Relaxed structures from a DFT study of the coincidence interface of RuAl(110) with Al-terminated α-Al2O3(0001)

They can include metastable forms and reference structures, such as a clean host or a free molecule. Learned potentials proposed many of the starting structures, and made any amorphous part.

A slab (Al74O60Ru34), relaxed in r2SCAN with the first 168 atoms held:
168
Lattice="0 8.4365 0 -11.931 -4.2182 0 0 0 29.435" pbc="T T F"
Ru -8.427 -1.368 6.519
Al -6.948 0.745 6.571
Ru -11.411 -1.363 6.525
Ru -5.446 -1.37 6.513
Ru -11.412 2.847 6.515
Ru -2.464 2.843 6.477
Ru -8.441 2.855 6.531
Ru -5.459 2.858 6.516
Ru -2.465 7.071 6.548
Al -9.926 -3.473 6.583
Al -9.916 0.739 6.574
Al -3.967 0.742 6.566
Al -0.96 0.74 6.572
Al -6.945 4.96 6.582
Al -3.953 4.959 6.559
Al -0.978 4.959 6.559
Al -9.897 -1.366 8.609
Al -6.931 -1.371 8.59
Al -3.991 -1.364 8.622
Ru -2.459 0.723 8.643
Al -9.944 2.847 8.606
Al -3.924 2.847 8.556
Al -1.012 2.849 8.573
Al -6.956 2.855 8.619
Ru -2.466 4.977 8.649
Al -0.931 7.069 8.622
Ru -11.409 -3.452 8.679
Ru -11.421 0.716 8.655
Ru -8.428 0.745 8.678
Ru -5.462 0.766 8.655
Ru -5.435 4.936 8.661
Ru -8.441 4.957 8.679
Ru -11.417 -1.379 10.694
Ru -5.492 -1.368 10.732
Al -9.936 0.749 10.724
Al -3.983 0.718 10.698
Ru -5.42 2.85 10.71
Ru -2.486 2.851 10.683
Al -6.932 4.968 10.706
Al -0.958 4.969 10.747
Ru -2.446 7.065 10.689
Al -9.923 -3.487 10.79
Ru -8.451 -1.367 10.766
Al -6.942 0.738 10.772
Al -0.955 0.721 10.761
Ru -11.384 2.847 10.766
Ru -8.418 2.846 10.765
Al -3.95 4.983 10.772
Al -3.919 -1.37 12.704
Al -0.937 2.783 12.73
Ru -2.53 0.787 12.784
Ru -6.862 2.881 12.842
Al -4.005 2.884 12.831
Al -1.027 7.077 12.817
Ru -10.016 -1.358 12.863
Al -7.008 -1.311 12.884
Ru -11.383 0.726 12.895
Ru -5.424 0.694 12.942
Ru -8.496 0.754 12.887
Al -9.858 2.877 12.892
Ru -2.407 4.918 12.908
Ru -8.333 4.973 12.862
Ru -5.498 5.011 12.897
Ru -11.391 -3.559 13.027
Al -3.869 5.333 14.812
Al -9.588 -2.801 14.896
Al -7.071 1.379 14.856
Al -2.274 1.54 14.99
Al -1.048 4.511 15.016
Al -9.602 0.075 15.207
Al -4.711 0.01 15.27
Al -7.028 4.319 15.256
Al -11.851 4.154 15.404
O -1.424 2.837 15.907
O -3.923 6.922 15.968
O -8.828 -1.455 16.081
O -11.249 0.091 16.053
O -6.375 0.131 16.14
O -8.591 1.421 16.108
O -3.767 1.454 16.143
O -6.398 2.707 16.1
O -8.755 4.371 16.1
O -10.961 -2.812 16.214
O -1.603 0.194 16.167
O -11.078 2.79 16.207
O -4.129 4.337 16.22
O -6.316 5.683 16.196
O -1.414 5.765 16.204
Al -7.175 -1.368 16.94
Al -9.467 2.858 16.945
Al -11.88 -1.381 16.999
Al -4.745 2.849 16.959
Al -2.359 7.047 16.977
Al -11.879 1.502 17.341
Al -4.841 5.6 17.405
Al -9.534 -2.798 17.529
Al -7.141 1.421 17.492
Al -2.4 1.375 17.603
O -7.898 -2.665 18.326
O -10.449 -1.37 18.305
O -5.684 -1.378 18.274
O -7.886 -0.096 18.277
O -3.141 -0.12 18.286
O -10.245 1.538 18.279
O -5.475 1.534 18.284
O -0.723 1.559 18.297
O -8.057 2.841 18.281
O -3.275 2.831 18.287
O -10.239 4.137 18.338
O -5.519 4.094 18.32
O -0.707 4.128 18.264
O -3.139 5.784 18.279
O -0.91 7.095 18.31
Al -9.541 0.047 19.135
Al -4.788 0.007 19.149
Al -2.369 4.281 19.078
Al -11.912 -4.19 19.155
Al -7.154 4.249 19.152
Al -11.924 -1.364 19.6
Al -7.151 -1.399 19.583
Al -9.538 2.823 19.583
Al -4.763 2.831 19.594
Al -2.373 7.034 19.589
O -3.857 4.232 20.45
O -1.637 5.547 20.446
O -11.188 -2.877 20.467
O -8.782 -1.279 20.482
O -4.012 -1.282 20.479
O -11.013 0.023 20.465
O -6.247 0.008 20.457
O -1.479 0.02 20.464
O -8.792 1.334 20.46
O -4.023 1.327 20.456
O -11.167 2.938 20.484
O -6.397 2.922 20.489
O -1.621 2.934 20.473
O -8.625 4.221 20.474
O -6.413 5.549 20.467
Al -9.548 -2.787 21.478
Al -7.16 1.429 21.481
Al -2.388 1.43 21.477
Al -4.773 5.643 21.467
Al -0.002 5.65 21.47
Al -9.549 0.018 21.747
Al -4.773 0.014 21.749
Al -2.391 4.232 21.716
Al -0.008 0.021 21.754
Al -7.164 4.231 21.756
O -10.26 -1.422 22.593
O -5.484 -1.428 22.59
O -7.959 0.117 22.601
O -3.187 0.116 22.605
O -10.416 1.37 22.592
O -5.64 1.364 22.593
O -0.873 1.371 22.6
O -7.871 2.79 22.604
O -3.098 2.794 22.581
O -10.349 4.339 22.604
O -5.572 4.334 22.602
O -0.806 4.339 22.589
O -8.032 5.586 22.597
O -3.255 5.582 22.579
O -0.716 7.011 22.589
Al -7.176 -1.388 22.696
Al -9.564 2.835 22.698
Al -4.789 2.831 22.699
Al -0.022 2.836 22.703
Al -2.407 7.046 22.705

A slab (Al74O60Ru34), relaxed in r2SCAN with the first 168 atoms held:
168
Lattice="0 8.4365 0 -11.931 -4.2182 0 0 0 29.434" pbc="T T F"
Ru -10.654 -1.341 6.498
Al -9.163 0.772 6.537
Ru -7.663 -1.336 6.534
Ru -4.685 -1.342 6.512
Ru -10.662 2.886 6.501
Ru -7.656 2.876 6.479
Ru -4.684 2.888 6.539
Ru -1.711 2.878 6.521
Ru -1.721 7.105 6.531
Al -6.153 0.77 6.56
Al -3.21 0.775 6.587
Al -0.223 0.771 6.574
Al -9.153 4.988 6.553
Al -6.177 4.991 6.562
Al -3.191 4.989 6.579
Al -0.238 4.993 6.553
Ru -10.636 -3.47 8.647
Al -9.187 -1.337 8.604
Al -6.136 -1.338 8.621
Ru -10.672 0.791 8.611
Ru -7.649 0.754 8.615
Al -9.127 2.876 8.551
Al -6.211 2.883 8.6
Al -3.178 2.883 8.628
Al -0.208 2.875 8.581
Ru -7.668 5.006 8.648
Al -3.233 7.098 8.61
Al -0.224 7.103 8.608
Ru -4.693 0.798 8.694
Ru -1.723 0.768 8.671
Ru -4.694 4.969 8.66
Ru -1.708 4.993 8.682
Al -9.172 0.749 10.601
Ru -10.692 -1.334 10.712
Ru -7.644 -1.336 10.687
Al -0.196 0.774 10.666
Ru -10.624 2.873 10.706
Ru -7.695 2.872 10.703
Ru -4.689 2.874 10.733
Al -0.192 4.991 10.749
Ru -1.706 7.081 10.734
Ru -4.674 -1.339 10.782
Al -6.176 0.764 10.8
Al -3.211 0.766 10.794
Ru -1.726 2.883 10.776
Al -9.142 5.005 10.76
Al -6.169 4.992 10.754
Al -3.221 4.996 10.758
Al -9.117 -1.419 12.674
Al -6.168 2.842 12.748
Al -6.265 -1.281 12.847
Ru -7.863 0.802 12.821
Ru -1.581 0.758 12.797
Al -9.226 2.986 12.84
Ru -0.196 7.103 12.822
Ru -10.71 -3.399 12.878
Ru -10.493 0.725 12.86
Ru -3.238 2.941 12.891
Al -0.233 2.932 12.863
Ru -7.594 4.95 12.95
Ru -4.69 4.995 12.893
Ru -1.694 5 12.908
Al -3.136 7.117 12.877
Ru -4.665 0.726 13.073
Al -0.008 5.589 14.816
Al -9.353 -2.942 14.852
Al -6.92 1.345 14.905
Al -2.519 1.489 14.879
Al -11.897 -4.193 15.172
Al -9.477 0.091 15.222
Al -2.477 4.294 15.259
Al -6.943 4.364 15.29
Al -4.693 -0.118 15.402
O -8.78 -1.483 15.996
O -6.344 2.728 16.015
O -1.635 2.728 16.049
O -10.966 -2.817 16.108
O -11.16 0.116 16.09
O -1.613 0.144 16.069
O -8.543 1.43 16.121
O -11.149 2.702 16.055
O -1.421 5.634 16.114
O -6.371 0.11 16.165
O -3.82 1.385 16.206
O -8.743 4.33 16.151
O -3.994 4.266 16.163
O -6.253 5.687 16.213
O -3.915 6.957 16.166
Al -11.909 -1.4 16.896
Al -9.506 2.824 16.924
Al -2.318 7.059 16.942
Al -7.148 -1.408 16.964
Al -4.73 2.842 16.964
Al -4.718 5.636 17.245
Al -9.555 -2.831 17.484
Al -11.906 1.398 17.461
Al -7.155 1.392 17.528
Al -2.364 1.401 17.507
O -10.446 -1.394 18.248
O -0.713 4.093 18.247
O -7.905 -2.677 18.291
O -5.676 -1.382 18.28
O -7.895 -0.123 18.262
O -3.069 -0.107 18.306
O -10.24 1.521 18.253
O -5.487 1.524 18.279
O -0.694 1.525 18.256
O -8.049 2.825 18.269
O -3.271 2.804 18.308
O -10.262 4.084 18.262
O -5.484 4.086 18.255
O -3.075 5.747 18.265
O -0.878 7.044 18.252
Al -9.535 0.003 19.121
Al -4.75 -0.008 19.117
Al -11.911 4.223 19.118
Al -7.116 4.248 19.1
Al -2.38 4.245 19.097
Al -11.913 -1.412 19.552
Al -7.119 -1.415 19.571
Al -9.512 2.806 19.567
Al -4.748 2.813 19.572
Al -2.371 7.012 19.56
O -11.166 -2.91 20.423
O -11.002 -0.009 20.423
O -6.237 -0.006 20.449
O -1.45 -0.015 20.435
O -8.781 1.309 20.432
O -4.016 1.309 20.45
O -11.151 2.908 20.446
O -8.616 4.209 20.434
O -3.842 4.212 20.443
O -6.397 5.524 20.437
O -1.617 5.527 20.432
O -8.769 -1.301 20.452
O -3.995 -1.306 20.463
O -6.382 2.911 20.46
O -1.601 2.909 20.454
Al -9.53 -2.812 21.444
Al -11.919 1.406 21.446
Al -2.374 1.405 21.45
Al -4.757 5.624 21.448
Al -7.143 1.407 21.459
Al -9.532 -0.008 21.721
Al -4.761 -0.004 21.728
Al -11.922 4.21 21.719
Al -7.148 4.211 21.717
Al -2.375 4.211 21.714
O -10.247 -1.45 22.558
O -5.47 -1.449 22.57
O -7.948 0.094 22.581
O -3.17 0.094 22.58
O -10.401 1.344 22.56
O -5.629 1.346 22.58
O -0.855 1.342 22.564
O -7.859 2.77 22.568
O -3.08 2.77 22.567
O -10.333 4.313 22.569
O -5.56 4.313 22.576
O -0.785 4.314 22.571
O -8.016 5.565 22.563
O -3.239 5.562 22.567
O -0.695 6.986 22.564
Al -7.161 -1.409 22.681
Al -9.55 2.809 22.676
Al -4.773 2.81 22.673
Al -0.008 2.808 22.667
Al -2.388 7.026 22.675

A slab (Al74O60Ru34), relaxed in r2SCAN with the first 168 atoms held:
168
Lattice="0 8.4365 0 -11.931 -4.2182 0 0 0 29.4105" pbc="T T F"
Ru -8.361 -1.393 6.551
Al -6.881 0.718 6.603
Ru -5.379 -1.395 6.545
Ru -11.346 2.823 6.549
Ru -5.394 2.831 6.542
Ru -2.392 2.818 6.504
Ru -11.345 -1.388 6.558
Al -9.855 0.713 6.604
Al -3.897 0.716 6.594
Al -0.893 0.713 6.607
Ru -8.378 2.827 6.56
Al -9.862 4.939 6.618
Al -6.88 4.935 6.616
Al -3.887 4.933 6.59
Al -0.907 4.934 6.593
Ru -2.397 7.045 6.579
Al -9.835 -1.393 8.643
Al -6.868 -1.396 8.62
Al -9.879 2.822 8.638
Al -6.898 2.828 8.64
Al -3.85 2.821 8.57
Al -0.944 2.822 8.609
Ru -11.346 -3.478 8.715
Ru -11.354 0.69 8.693
Ru -8.367 0.719 8.707
Ru -5.391 0.742 8.688
Ru -2.393 0.696 8.677
Ru -8.377 4.932 8.712
Ru -5.37 4.908 8.694
Ru -2.397 4.95 8.677
Al -3.922 7.044 8.652
Al -0.865 7.043 8.656
Ru -11.351 -1.41 10.738
Al -3.912 0.683 10.741
Ru -5.345 2.831 10.717
Ru -2.428 2.824 10.715
Al -6.877 4.95 10.742
Ru -2.38 7.035 10.725
Ru -8.391 -1.397 10.797
Ru -5.424 -1.401 10.758
Al -9.868 0.72 10.765
Al -6.883 0.702 10.775
Al -0.895 0.695 10.801
Ru -11.317 2.821 10.798
Ru -8.356 2.828 10.805
Al -9.861 4.924 10.831
Al -0.896 4.94 10.783
Al -3.874 4.959 10.802
Al -3.86 7.036 12.735
Ru -2.469 0.749 12.836
Ru -6.749 2.814 12.82
Al -0.873 2.754 12.77
Ru -9.932 -1.369 12.911
Al -6.942 -1.361 12.9
Ru -11.327 0.708 12.927
Ru -8.384 0.741 12.884
Ru -5.389 0.678 12.938
Al -9.807 2.846 12.924
Al -3.925 2.852 12.851
Ru -8.264 4.923 12.921
Ru -5.432 4.968 12.927
Al -0.962 7.048 12.853
Ru -2.343 4.888 12.961
Ru -11.33 -3.585 13.071
Al -3.84 5.276 14.839
Al -9.561 -2.825 14.916
Al -2.271 1.553 15.015
Al -7.073 1.413 15.069
Al -1.029 4.531 15.054
Al -9.662 0.024 15.169
Al -4.652 -0.025 15.24
Al -6.989 4.44 15.226
Al -11.818 4.156 15.435
O -8.702 1.386 15.921
O -6.379 2.858 15.944
O -6.28 0.076 16.021
O -1.456 2.802 16.045
O -3.894 6.903 16.025
O -11.265 0.082 16.114
O -8.82 -1.443 16.16
O -1.581 0.197 16.212
O -3.778 1.465 16.19
O -8.735 4.377 16.188
O -10.948 -2.802 16.265
O -11.036 2.821 16.296
O -4.116 4.335 16.293
O -6.322 5.735 16.288
O -1.383 5.772 16.273
Al -7.137 -1.22 16.909
Al -9.338 2.762 16.883
Al -4.869 2.835 16.923
Al -11.861 -1.388 17.043
Al -2.331 7.074 16.997
Al -11.842 1.534 17.367
Al -4.831 5.627 17.404
Al -9.504 -2.812 17.527
Al -2.372 1.449 17.573
O -5.679 -1.348 18.339
O -3.085 -0.074 18.325
O -10.21 1.556 18.328
O -0.674 4.145 18.345
O -3.123 5.82 18.341
O -7.915 -2.653 18.416
O -10.439 -1.38 18.367
O -7.893 -0.081 18.413
O -5.45 1.54 18.402
O -0.714 1.579 18.371
O -8.046 2.867 18.397
O -3.239 2.854 18.369
O -5.512 4.1 18.373
O -10.244 4.199 18.445
O -0.88 7.11 18.378
Al -9.6 0.036 19.127
Al -4.702 -0.013 19.136
Al -7.133 1.443 19.099
Al -7.144 4.317 19.145
Al -2.343 4.321 19.08
Al -11.912 -4.149 19.185
Al -11.92 -1.361 19.644
Al -7.164 -1.431 19.597
Al -9.575 2.912 19.59
Al -4.66 2.856 19.602
Al -2.332 7.057 19.617
O -6.296 0.125 20.435
O -8.638 1.376 20.435
O -4.011 -1.239 20.502
O -10.951 0.042 20.506
O -1.46 0.03 20.54
O -6.421 2.804 20.461
O -3.836 4.252 20.509
O -6.406 5.532 20.511
O -1.615 5.571 20.507
O -11.183 -2.845 20.566
O -8.724 -1.291 20.628
O -3.99 1.363 20.562
O -11.138 2.949 20.566
O -1.576 2.944 20.577
O -8.625 4.225 20.588
Al -2.35 1.448 21.549
Al -11.904 1.455 21.515
Al -4.751 5.656 21.481
Al -9.551 -2.779 21.566
Al -9.535 -0.009 21.799
Al -4.721 0.049 21.773
Al 0.001 0.039 21.813
Al -7.146 1.452 21.762
Al -7.176 4.26 21.8
Al -2.355 4.26 21.757
O -5.506 -1.393 22.548
O -10.348 1.391 22.589
O -5.562 4.313 22.587
O -0.766 4.372 22.64
O -3.252 5.61 22.617
O -10.257 -1.405 22.677
Al -7.194 -1.392 22.707
O -7.959 0.132 22.713
O -3.168 0.119 22.672
O -5.593 1.376 22.697
O -0.865 1.369 22.692
O -7.854 2.826 22.711
O -3.043 2.829 22.668
Al -0.025 2.843 22.735
Al -9.56 2.882 22.726
O -10.355 4.371 22.697
O -8.023 5.573 22.702
O -0.681 7.017 22.659
Al -4.725 2.846 22.751
Al -2.373 7.057 22.757

A slab (Al90O60Ru50), relaxed in r2SCAN with the first 200 atoms held:
200
Lattice="0 8.4365 0 -11.931 -4.2182 0 0 0 30.3623" pbc="T T F"
Ru -10.662 2.886 4.989
Al -9.169 4.994 5.017
Ru -10.66 -1.333 4.991
Ru -7.676 -1.331 4.988
Ru -4.691 -1.331 4.989
Al -9.167 0.778 5.013
Al -6.182 0.777 5.013
Al -3.199 0.778 5.018
Al -0.22 0.776 5.021
Ru -7.675 2.887 4.987
Ru -4.69 2.887 4.984
Ru -1.709 2.886 4.992
Al -6.181 4.996 5.016
Al -3.204 4.995 5.015
Al -0.22 4.995 5.014
Ru -1.712 7.105 4.991
Ru -10.659 -3.443 7.106
Al -9.163 -1.335 7.08
Al -6.186 -1.335 7.077
Ru -10.66 0.774 7.098
Ru -7.672 0.775 7.1
Ru -4.69 0.772 7.101
Ru -1.712 0.775 7.108
Al -9.17 2.883 7.072
Al -6.174 2.884 7.073
Al -3.206 2.883 7.082
Al -0.222 2.884 7.081
Ru -7.674 4.991 7.101
Ru -4.691 4.993 7.106
Ru -1.714 4.992 7.1
Al -3.199 7.102 7.08
Al -0.223 7.102 7.083
Ru -10.657 -1.335 9.178
Ru -7.67 -1.331 9.186
Ru -4.694 -1.34 9.181
Al -9.167 0.774 9.194
Al -6.164 0.774 9.201
Al -3.215 0.773 9.215
Al -0.22 0.775 9.214
Ru -10.66 2.885 9.175
Ru -7.669 2.879 9.165
Ru -4.691 2.888 9.188
Ru -1.717 2.88 9.185
Al -9.158 4.994 9.204
Al -6.187 4.992 9.203
Al -3.196 4.994 9.214
Al -0.235 4.992 9.195
Ru -1.715 7.107 9.188
Ru -10.642 -3.461 11.313
Al -9.18 -1.335 11.29
Al -6.148 -1.336 11.3
Ru -10.679 0.79 11.283
Ru -7.653 0.761 11.285
Ru -1.731 0.773 11.332
Al -9.135 2.88 11.255
Al -6.204 2.882 11.285
Al -3.195 2.887 11.307
Al -0.215 2.875 11.272
Ru -7.666 5.003 11.319
Ru -4.698 4.977 11.323
Ru -1.709 4.992 11.345
Al -3.235 7.098 11.287
Al -0.226 7.109 11.295
Ru -4.694 0.794 11.354
Al -9.175 0.756 13.285
Al -0.201 0.775 13.342
Ru -10.691 -1.333 13.402
Ru -7.648 -1.335 13.368
Ru -10.638 2.875 13.397
Ru -7.692 2.874 13.396
Ru -4.692 2.876 13.421
Al -9.147 5.002 13.437
Al -6.169 4.994 13.439
Al -3.226 4.997 13.433
Al -0.197 4.992 13.431
Ru -1.712 7.081 13.414
Ru -4.683 -1.335 13.47
Al -6.177 0.768 13.479
Al -3.218 0.768 13.469
Ru -1.734 2.886 13.462
Al -9.116 -1.417 15.361
Al -6.17 2.847 15.439
Al -6.265 -1.292 15.531
Ru -10.502 0.722 15.54
Ru -7.856 0.796 15.501
Ru -1.589 0.752 15.468
Al -0.233 2.925 15.544
Al -9.224 2.975 15.519
Ru -0.21 7.108 15.518
Ru -10.705 -3.403 15.552
Ru -3.234 2.935 15.589
Ru -7.604 4.951 15.631
Ru -4.676 4.986 15.561
Ru -1.693 4.998 15.584
Al -3.143 7.113 15.555
Ru -4.668 0.726 15.749
Al -9.367 -2.942 17.537
Al -0.013 5.587 17.502
Al -6.933 1.349 17.591
Al -2.518 1.482 17.563
Al -11.901 -4.196 17.853
Al -9.484 0.09 17.904
Al -2.483 4.289 17.941
Al -6.955 4.363 17.973
Al -4.699 -0.115 18.083
O -8.788 -1.484 18.681
O -11.155 2.7 18.741
O -6.351 2.729 18.7
O -1.639 2.726 18.733
O -10.973 -2.819 18.792
O -11.166 0.114 18.774
O -6.377 0.11 18.846
O -1.618 0.142 18.752
O -8.55 1.429 18.806
O -8.75 4.329 18.833
O -4 4.266 18.845
O -1.428 5.631 18.796
O -3.921 6.958 18.847
O -3.825 1.384 18.889
O -6.259 5.686 18.893
Al -11.914 -1.401 19.581
Al -7.154 -1.409 19.646
Al -9.513 2.824 19.61
Al -4.736 2.842 19.646
Al -2.324 7.057 19.624
Al -4.724 5.635 19.927
Al -11.911 1.397 20.145
Al -9.561 -2.831 20.168
Al -7.16 1.392 20.213
Al -2.371 1.4 20.191
O -10.452 -1.396 20.933
O -7.9 -0.124 20.946
O -10.246 1.52 20.939
O -0.7 1.524 20.941
O -10.268 4.083 20.947
O -5.49 4.086 20.938
O -0.719 4.092 20.931
O -3.081 5.747 20.948
O -0.884 7.043 20.936
O -7.91 -2.678 20.975
O -5.682 -1.383 20.963
O -3.075 -0.108 20.989
O -5.492 1.523 20.963
O -8.055 2.824 20.954
O -3.277 2.803 20.991
Al -9.54 0.002 21.805
Al -4.756 -0.009 21.801
Al -11.917 4.221 21.803
Al -7.122 4.247 21.784
Al -2.386 4.244 21.781
Al -11.919 -1.414 22.237
Al -2.377 7.011 22.244
Al -7.125 -1.416 22.255
Al -9.517 2.805 22.253
Al -4.754 2.812 22.255
O -11.171 -2.911 23.109
O -8.775 -1.302 23.137
O -4.001 -1.307 23.147
O -11.008 -0.01 23.108
O -6.243 -0.007 23.133
O -1.456 -0.016 23.119
O -8.786 1.308 23.118
O -4.022 1.308 23.134
O -11.157 2.907 23.131
O -6.387 2.91 23.144
O -1.607 2.908 23.139
O -8.622 4.208 23.119
O -3.848 4.212 23.127
O -6.403 5.523 23.121
O -1.623 5.526 23.116
Al -9.536 -2.813 24.129
Al -11.925 1.405 24.131
Al -7.149 1.405 24.143
Al -2.38 1.404 24.134
Al -4.763 5.623 24.132
Al -9.538 -0.01 24.405
Al -4.767 -0.005 24.412
Al -11.928 4.209 24.403
Al -7.154 4.21 24.401
Al -2.38 4.21 24.398
O -10.253 -1.451 25.243
O -10.407 1.343 25.245
O -0.861 1.341 25.249
O -8.021 5.564 25.248
O -0.701 6.985 25.249
O -5.475 -1.45 25.254
O -7.954 0.093 25.266
O -3.175 0.093 25.264
O -5.635 1.345 25.264
O -7.864 2.769 25.253
O -3.086 2.769 25.251
O -10.338 4.311 25.255
O -5.565 4.312 25.26
O -0.791 4.313 25.255
O -3.244 5.561 25.251
Al -7.167 -1.41 25.365
Al -9.555 2.808 25.362
Al -4.779 2.809 25.357
Al -0.014 2.807 25.352
Al -2.394 7.025 25.36

A slab (Al90O60Ru50), relaxed in r2SCAN with the first 200 atoms held:
200
Lattice="0 8.4365 0 -11.931 -4.2182 0 0 0 30.3763" pbc="T T F"
Ru -8.408 2.866 4.979
Al -6.917 4.975 5.006
Al -9.897 -3.461 5.005
Ru -11.39 -1.354 4.969
Ru -8.408 -1.352 4.971
Ru -5.425 -1.355 4.972
Al -9.899 0.755 5.004
Al -6.917 0.753 5.004
Al -3.934 0.755 5.004
Al -0.951 0.755 5.001
Ru -11.385 2.865 4.974
Ru -5.431 2.862 4.977
Ru -2.446 2.864 4.969
Al -3.937 4.972 5.001
Al -0.948 4.975 5
Ru -2.441 7.082 4.971
Al -0.953 2.866 7.049
Ru -11.391 -3.462 7.09
Al -9.898 -1.353 7.058
Al -6.919 -1.353 7.059
Al -3.929 -1.353 7.055
Ru -11.389 0.757 7.091
Ru -8.408 0.758 7.092
Ru -5.426 0.758 7.091
Ru -2.441 0.757 7.093
Al -9.897 2.866 7.072
Al -6.919 2.866 7.073
Al -3.938 2.866 7.063
Ru -8.408 4.972 7.095
Ru -5.427 4.976 7.091
Ru -2.441 4.976 7.086
Al -0.946 7.084 7.061
Ru -5.418 -1.356 9.149
Ru -11.399 -1.349 9.149
Al -9.903 -3.464 9.196
Ru -8.409 -1.356 9.156
Al -9.892 0.757 9.198
Al -6.923 0.757 9.197
Al -3.938 0.758 9.194
Al -0.938 0.753 9.198
Ru -11.389 2.862 9.174
Ru -8.409 2.866 9.185
Ru -5.428 2.868 9.173
Ru -2.438 2.859 9.156
Al -6.921 4.973 9.203
Al -3.924 4.973 9.185
Al -0.958 4.976 9.189
Ru -2.438 7.088 9.162
Al -6.887 -1.36 11.228
Al -9.938 -1.349 11.224
Ru -11.378 -3.462 11.326
Al -3.928 -1.346 11.256
Ru -8.405 0.726 11.338
Ru -11.396 0.757 11.301
Ru -5.436 0.753 11.302
Ru -2.432 0.758 11.293
Al -9.895 2.86 11.295
Al -6.927 2.868 11.296
Al -3.921 2.86 11.26
Al -0.946 2.864 11.261
Ru -8.425 4.998 11.332
Ru -5.407 4.975 11.3
Ru -2.441 4.975 11.299
Al -0.943 7.088 11.284
Ru -11.324 -1.36 13.407
Ru -8.404 -1.374 13.368
Ru -5.488 -1.353 13.403
Al -9.92 0.789 13.397
Al -6.912 0.798 13.433
Al -3.953 0.755 13.372
Al -0.925 0.757 13.423
Ru -11.403 2.866 13.421
Ru -8.425 2.868 13.445
Ru -5.375 2.868 13.381
Ru -2.418 2.872 13.357
Al -6.898 4.929 13.363
Al -3.922 4.982 13.435
Al -0.931 4.98 13.407
Ru -2.457 7.09 13.362
Al -9.914 -3.497 13.483
Ru -7.067 -1.313 15.448
Al -3.95 -1.342 15.395
Al -0.934 2.813 15.407
Al -6.799 2.861 15.392
Ru -9.735 -1.312 15.516
Ru -11.357 0.689 15.535
Ru -2.496 0.774 15.463
Al -3.899 2.908 15.473
Ru -5.491 5.046 15.544
Al -0.964 7.104 15.481
Ru -5.442 0.713 15.628
Ru -8.469 0.88 15.622
Al -9.983 2.897 15.555
Ru -8.249 4.893 15.614
Ru -2.38 4.982 15.578
Ru -11.36 -3.468 15.686
Al -3.876 5.346 17.473
Al -9.584 -2.775 17.581
Al -7.079 1.361 17.585
Al -2.301 1.597 17.66
Al -1.052 4.557 17.685
Al -9.602 0.141 17.907
Al -4.722 0.052 17.952
Al -7.071 4.414 17.977
Al -11.866 4.209 18.067
O -1.444 2.884 18.588
O -3.94 6.962 18.645
O -11.263 0.137 18.723
O -6.425 2.774 18.71
O -8.848 -1.405 18.784
O -1.621 0.243 18.836
O -8.6 1.465 18.843
O -3.788 1.503 18.823
O -8.776 4.427 18.834
O -10.978 -2.76 18.889
O -6.387 0.173 18.852
O -11.095 2.844 18.886
O -4.152 4.386 18.9
O -6.331 5.75 18.895
O -1.428 5.81 18.878
Al -7.198 -1.318 19.648
Al -9.495 2.911 19.649
Al -4.778 2.898 19.626
Al -2.374 7.096 19.645
Al -11.898 -1.333 19.677
Al -11.901 1.554 20.021
Al -4.853 5.658 20.082
Al -9.554 -2.747 20.217
Al -7.182 1.464 20.208
Al -2.42 1.428 20.275
O -0.725 4.179 20.942
O -7.919 -2.611 21.025
O -10.472 -1.319 20.992
O -5.703 -1.326 20.97
O -3.162 -0.067 20.962
O -7.91 -0.05 20.984
O -10.269 1.591 20.969
O -5.505 1.593 20.957
O -0.744 1.608 20.977
O -8.074 2.895 20.98
O -3.299 2.882 20.965
O -5.546 4.145 20.992
O -10.262 4.188 21.032
O -3.156 5.835 20.957
O -0.931 7.145 20.988
Al -9.57 0.097 21.83
Al -4.806 0.06 21.83
Al -0.006 0.079 21.838
Al -7.172 4.304 21.844
Al -2.39 4.33 21.754
Al -7.172 -1.347 22.28
Al -9.561 2.878 22.28
Al -4.783 2.886 22.27
Al -0.015 2.903 22.281
Al -2.395 7.084 22.265
O -6.268 0.064 23.144
O -1.501 0.071 23.144
O -4.047 1.379 23.132
O -3.879 4.286 23.128
O -1.657 5.599 23.127
O -11.211 -2.825 23.154
O -8.804 -1.228 23.179
O -4.031 -1.23 23.161
O -11.035 0.073 23.152
O -8.815 1.387 23.152
O -11.191 2.988 23.173
O -6.415 2.976 23.176
O -1.644 2.986 23.151
O -8.646 4.273 23.168
O -6.433 5.599 23.158
Al -9.57 -2.735 24.171
Al -7.181 1.482 24.171
Al -2.41 1.481 24.155
Al -4.793 5.695 24.151
Al -0.024 5.702 24.155
Al -9.57 0.069 24.44
Al -4.795 0.066 24.43
Al -0.03 0.072 24.438
Al -7.185 4.284 24.447
Al -2.412 4.285 24.393
O -8.052 -2.798 25.29
O -10.283 -1.371 25.286
O -5.505 -1.375 25.273
O -7.978 0.17 25.292
O -3.209 0.17 25.283
O -10.438 1.422 25.281
O -5.659 1.417 25.278
O -0.897 1.422 25.281
O -7.891 2.842 25.294
O -3.12 2.846 25.257
O -10.371 4.39 25.292
O -5.592 4.388 25.29
O -0.829 4.39 25.269
O -3.276 5.633 25.258
O -0.739 7.063 25.272
Al -7.196 -1.335 25.39
Al -9.585 2.886 25.389
Al -4.81 2.884 25.381
Al -0.046 2.887 25.386
Al -2.431 7.099 25.379
